Relaxed structures from a DFT study of interstitial O at the 1/2⟨111⟩ edge dislocation in W (Im-3m)

They can include metastable forms and reference structures, such as a clean host or a free molecule. Learned potentials proposed many of the starting structures, and made any amorphous part.

The defect in the perfect supercell (OW216), relaxed in PBEsol with the first 32 atoms held:
217
Lattice="21.8559 0 0 10.9279 20.0759 3.8636 0 0 7.7272" pbc="T T T"
W 15.481 6.692 1.288
W 14.571 0 2.576
W 14.571 8.923 2.576
W 9.107 13.384 2.576
W 20.035 13.384 2.576
W 13.66 11.153 3.864
W 16.392 11.153 3.864
W 24.588 15.615 3.864
W 27.32 15.615 3.864
W 15.481 0 5.152
W 15.481 8.923 5.152
W 10.017 13.384 5.152
W 20.945 13.384 5.152
W 26.409 17.845 5.152
W 14.571 6.692 6.439
W 11.839 11.153 6.439
W 14.571 11.153 6.439
W 17.303 11.153 6.439
W 22.767 15.615 6.439
W 25.499 15.615 6.439
W 28.231 15.615 6.439
W 13.66 8.923 7.727
W 16.392 8.923 7.727
W 24.588 17.845 7.727
W 27.32 17.845 7.727
W 12.749 11.153 9.015
W 15.481 11.153 9.015
W 18.213 11.153 9.015
W 23.677 15.615 9.015
W 26.409 15.615 9.015
W 29.141 15.615 9.015
W 25.499 17.845 10.303
W 13.662 -0.001 0
W 16.391 0 0
W 1.776 2.213 1.302
W 7.304 2.231 1.289
W 10.029 2.23 1.291
W 12.755 2.228 1.291
W 15.481 2.23 1.287
W 18.208 2.23 1.287
W 20.934 2.226 1.286
W 4.549 6.705 1.29
W 7.308 6.718 1.298
W 12.753 6.695 1.289
W 23.651 6.73 1.298
W 4.626 2.091 1.406
W 11.843 -0.002 2.577
W 17.299 -0.002 2.575
W 20.031 -0.002 2.576
W 3.629 4.479 2.616
W 6.385 4.457 2.586
W 9.118 4.465 2.581
W 11.847 4.462 2.577
W 14.571 4.462 2.575
W 17.298 4.462 2.577
W 20.021 4.463 2.574
W 22.753 4.466 2.572
W 6.378 8.931 2.574
W 9.113 8.93 2.577
W 11.842 8.926 2.576
W 17.299 8.925 2.575
W 20.028 8.929 2.576
W 22.759 8.939 2.582
W 25.497 8.934 2.576
W 11.838 13.381 2.576
W 14.57 13.379 2.577
W 17.303 13.379 2.576
W 22.766 13.387 2.576
W 25.499 13.388 2.576
W 2.716 2.213 3.834
W 5.485 2.212 3.896
W 8.21 2.229 3.865
W 10.936 2.23 3.866
W 13.662 2.23 3.864
W 16.39 2.23 3.863
W 19.117 2.23 3.862
W 21.844 2.231 3.865
W 5.472 6.707 3.861
W 8.205 6.701 3.862
W 10.934 6.695 3.865
W 13.662 6.694 3.864
W 16.389 6.694 3.863
W 19.117 6.695 3.862
W 21.846 6.7 3.862
W 24.582 6.705 3.862
W 8.198 11.158 3.862
W 10.929 11.155 3.863
W 19.122 11.156 3.863
W 21.854 11.159 3.864
W 24.589 11.162 3.863
W 27.319 11.161 3.862
W 10.927 15.609 3.864
W 13.659 15.606 3.865
W 16.393 15.606 3.865
W 19.127 15.608 3.864
W 21.858 15.614 3.864
W 30.051 15.614 3.863
W 13.655 20.058 3.87
W 16.399 20.056 3.862
W 19.136 20.064 3.869
W 21.863 20.073 3.866
W 30.046 20.073 3.863
W 4.564 4.478 5.111
W 18.205 4.463 5.149
W 20.933 4.465 5.144
W 23.662 4.46 5.141
W 7.291 8.938 5.144
W 20.937 8.932 5.148
W 26.41 8.935 5.148
W 12.753 -0.002 5.152
W 18.21 -0.001 5.151
W 7.3 4.466 5.153
W 10.03 4.463 5.153
W 12.753 4.461 5.151
W 15.481 4.462 5.152
W 10.023 8.928 5.15
W 12.752 8.925 5.152
W 18.209 8.925 5.151
W 23.675 8.932 5.15
W 7.285 13.386 5.151
W 12.749 13.379 5.152
W 15.482 13.379 5.152
W 18.214 13.381 5.152
W 23.677 13.388 5.152
W 26.41 13.388 5.152
W 10.013 17.841 5.152
W 12.745 17.832 5.153
W 15.485 17.827 5.152
W 18.22 17.835 5.153
W 20.95 17.84 5.154
W 23.68 17.844 5.152
W 29.14 17.844 5.151
W 3.581 2.114 6.334
W 6.421 2.216 6.428
W 9.12 2.227 6.442
W 11.846 2.23 6.44
W 14.571 2.23 6.441
W 17.298 2.228 6.437
W 20.024 2.23 6.437
W 22.75 2.231 6.439
W 3.65 6.707 6.434
W 6.401 6.728 6.426
W 9.122 6.702 6.437
W 11.847 6.695 6.44
W 17.298 6.696 6.437
W 20.022 6.698 6.437
W 22.74 6.723 6.423
W 6.376 11.161 6.437
W 9.11 11.158 6.439
W 20.033 11.156 6.439
W 22.766 11.159 6.439
W 25.499 11.161 6.438
W 9.104 15.612 6.439
W 11.835 15.607 6.439
W 14.569 15.602 6.441
W 17.305 15.606 6.44
W 20.037 15.61 6.441
W 11.83 20.068 6.437
W 20.044 20.071 6.443
W 14.565 20.027 6.457
W 17.328 20.041 6.455
W 8.243 4.475 7.729
W 10.946 4.461 7.728
W 13.663 4.462 7.728
W 16.389 4.461 7.726
W 19.105 4.462 7.726
W 21.807 4.477 7.725
W 2.584 4.594 7.693
W 5.598 4.582 7.747
W 5.466 8.934 7.727
W 8.201 8.931 7.724
W 10.932 8.926 7.728
W 19.12 8.927 7.726
W 21.85 8.933 7.727
W 24.586 8.935 7.726
W 8.197 13.386 7.727
W 10.928 13.383 7.728
W 13.659 13.38 7.728
W 16.393 13.379 7.729
W 19.125 13.382 7.727
W 21.856 13.385 7.727
W 24.588 13.388 7.727
W 27.32 13.388 7.727
W 10.92 17.835 7.727
W 13.653 17.824 7.731
W 16.4 17.823 7.728
W 19.134 17.834 7.731
W 21.86 17.843 7.728
W 30.048 17.844 7.727
O 4.082 3.355 7.76
W 10.029 6.697 9.015
W 18.204 6.695 9.014
W 20.928 6.704 9.015
W 7.286 11.159 9.014
W 10.018 11.156 9.014
W 20.942 11.159 9.014
W 23.676 11.16 9.015
W 26.41 11.161 9.014
W 10.015 15.611 9.016
W 12.748 15.608 9.017
W 15.482 15.602 9.017
W 18.217 15.606 9.017
W 20.948 15.611 9.016
W 12.73 20.046 9.006
W 15.489 20.032 9.005
W 18.226 20.065 9.02
W 20.952 20.074 9.017
W 31.867 20.072 9.014
W 28.232 13.388 10.302
W 11.833 17.837 10.304
W 14.57 17.829 10.306
W 17.309 17.83 10.305
W 20.04 17.84 10.305
W 22.77 17.844 10.304
W 28.229 17.844 10.303
W 30.958 17.842 10.302
W 32.774 20.065 11.588

The defect in the perfect supercell (OW216), relaxed in PBEsol with the first 33 atoms held:
217
Lattice="21.8559 0 0 10.9279 20.0759 3.8636 0 0 7.7272" pbc="T T T"
W 10.928 0 0
W 11.839 0 2.576
W 11.839 8.923 2.576
W 9.107 13.384 2.576
W 11.839 13.384 2.576
W 14.571 13.384 2.576
W 10.928 11.153 3.864
W 13.66 11.153 3.864
W 19.124 15.615 3.864
W 24.588 15.615 3.864
W 27.32 15.615 3.864
W 12.749 0 5.152
W 10.017 13.384 5.152
W 12.749 13.384 5.152
W 15.481 13.384 5.152
W 20.945 17.845 5.152
W 23.677 17.845 5.152
W 11.839 2.231 6.439
W 11.839 6.692 6.439
W 11.839 11.153 6.439
W 20.035 15.615 6.439
W 25.499 15.615 6.439
W 8.196 13.384 7.727
W 10.928 13.384 7.727
W 13.66 13.384 7.727
W 21.856 17.845 7.727
W 24.588 17.845 7.727
W 10.017 11.153 9.015
W 12.749 11.153 9.015
W 18.213 15.615 9.015
W 20.945 15.615 9.015
W 26.409 15.615 9.015
W 22.767 17.845 10.303
W 1.827 2.218 1.293
W 4.564 2.219 1.29
W 7.292 2.228 1.287
W 10.02 2.23 1.288
W 12.745 2.228 1.287
W 15.473 2.226 1.286
W 18.199 2.223 1.285
W 20.93 2.195 1.313
W 4.565 6.7 1.295
W 7.293 6.693 1.289
W 10.021 6.693 1.288
W 12.747 6.694 1.287
W 18.201 6.696 1.288
W 23.687 6.694 1.299
W 3.67 4.457 2.562
W 6.386 4.458 2.576
W 9.112 4.462 2.575
W 11.838 4.461 2.576
W 14.56 4.46 2.573
W 17.28 4.458 2.567
W 19.988 4.452 2.559
W 22.766 4.453 2.608
W 6.381 8.928 2.578
W 9.11 8.924 2.576
W 14.568 8.925 2.575
W 17.297 8.925 2.574
W 20.027 8.935 2.579
W 22.769 8.935 2.579
W 25.508 8.932 2.579
W 17.302 13.385 2.576
W 20.032 13.39 2.577
W 22.767 13.392 2.579
W 25.501 13.388 2.576
W 28.233 13.387 2.577
W 19.095 2.197 3.849
W 21.836 6.729 3.836
W 2.758 2.198 3.852
W 5.482 2.221 3.86
W 8.205 2.228 3.863
W 10.928 2.229 3.864
W 13.655 2.228 3.862
W 16.378 2.225 3.861
W 21.86 2.212 3.87
W 5.476 6.696 3.864
W 8.203 6.694 3.863
W 10.928 6.693 3.865
W 13.656 6.694 3.862
W 16.38 6.694 3.861
W 19.111 6.696 3.859
W 24.595 6.708 3.87
W 8.2 11.155 3.864
W 16.389 11.156 3.864
W 19.122 11.158 3.866
W 21.856 11.167 3.865
W 24.594 11.17 3.86
W 27.326 11.159 3.864
W 10.928 15.61 3.864
W 13.661 15.611 3.864
W 16.393 15.613 3.863
W 21.856 15.617 3.864
W 30.052 15.611 3.864
W 10.928 20.061 3.865
W 13.668 20.067 3.867
W 19.129 20.072 3.863
W 24.585 20.073 3.864
W 27.315 20.07 3.864
W 30.046 20.065 3.865
W 20.793 4.367 5.056
W 23.821 4.418 5.066
W 4.602 4.454 5.146
W 15.461 4.462 5.15
W 18.16 4.453 5.142
W 18.207 8.931 5.146
W 23.694 8.971 5.149
W 7.305 4.461 5.152
W 10.021 4.461 5.152
W 12.746 4.46 5.151
W 7.292 8.926 5.152
W 10.02 8.924 5.151
W 12.748 8.923 5.152
W 15.478 8.925 5.151
W 20.944 8.936 5.152
W 26.42 8.93 5.156
W 7.287 13.386 5.152
W 18.212 13.387 5.152
W 20.944 13.389 5.152
W 23.679 13.393 5.152
W 26.413 13.39 5.153
W 10.018 17.837 5.152
W 12.75 17.837 5.152
W 15.484 17.839 5.152
W 18.216 17.842 5.151
W 26.405 17.842 5.151
W 29.137 17.838 5.151
O 22.284 5.054 6.092
W 3.658 2.219 6.442
W 6.387 2.225 6.44
W 9.111 2.228 6.44
W 14.563 2.227 6.439
W 17.289 2.22 6.436
W 20.025 2.215 6.449
W 3.664 6.693 6.441
W 6.387 6.694 6.442
W 9.111 6.696 6.441
W 14.564 6.694 6.44
W 17.292 6.697 6.439
W 19.992 6.727 6.436
W 6.379 11.156 6.441
W 9.109 11.155 6.44
W 14.569 11.155 6.44
W 17.299 11.156 6.44
W 20.032 11.163 6.441
W 22.769 11.174 6.442
W 25.505 11.165 6.44
W 9.107 15.612 6.441
W 11.839 15.612 6.44
W 14.572 15.611 6.44
W 17.303 15.613 6.439
W 22.767 15.618 6.44
W 28.231 15.613 6.441
W 11.841 20.06 6.442
W 14.578 20.06 6.437
W 17.309 20.069 6.437
W 20.038 20.074 6.439
W 25.494 20.072 6.439
W 28.222 20.063 6.437
W 30.956 20.056 6.442
W 22.781 2.179 6.456
W 22.849 6.868 6.491
W 5.481 4.461 7.728
W 8.204 4.461 7.728
W 10.929 4.461 7.726
W 13.654 4.46 7.728
W 16.377 4.459 7.723
W 19.102 4.46 7.71
W 5.474 8.929 7.73
W 8.202 8.925 7.728
W 10.929 8.924 7.728
W 13.657 8.924 7.727
W 16.387 8.926 7.726
W 19.117 8.931 7.728
W 21.851 8.967 7.746
W 24.613 8.958 7.745
W 16.392 13.384 7.728
W 19.122 13.388 7.727
W 21.856 13.392 7.73
W 24.59 13.391 7.729
W 27.323 13.388 7.728
W 10.929 17.838 7.729
W 13.662 17.837 7.729
W 16.396 17.841 7.728
W 19.126 17.843 7.728
W 27.317 17.841 7.728
W 30.049 17.838 7.727
W 2.774 4.442 7.758
W 21.797 4.415 7.876
W 15.474 6.693 9.014
W 20.942 6.708 9.014
W 7.29 11.156 9.016
W 15.478 11.155 9.015
W 18.209 11.157 9.016
W 20.939 11.169 9.021
W 23.679 11.165 9.018
W 26.419 11.163 9.019
W 10.018 15.611 9.016
W 12.75 15.611 9.015
W 15.483 15.612 9.015
W 23.678 15.618 9.014
W 29.141 15.613 9.016
W 12.753 20.062 9.016
W 15.49 20.066 9.015
W 18.219 20.072 9.014
W 20.947 20.074 9.015
W 26.404 20.071 9.015
W 29.133 20.067 9.017
W 31.867 20.06 9.015
W 11.84 17.839 10.305
W 14.573 17.839 10.303
W 17.306 17.841 10.304
W 20.036 17.844 10.302
W 25.496 17.843 10.303
W 28.228 17.84 10.304
W 30.961 17.838 10.304
W 16.4 20.07 11.588
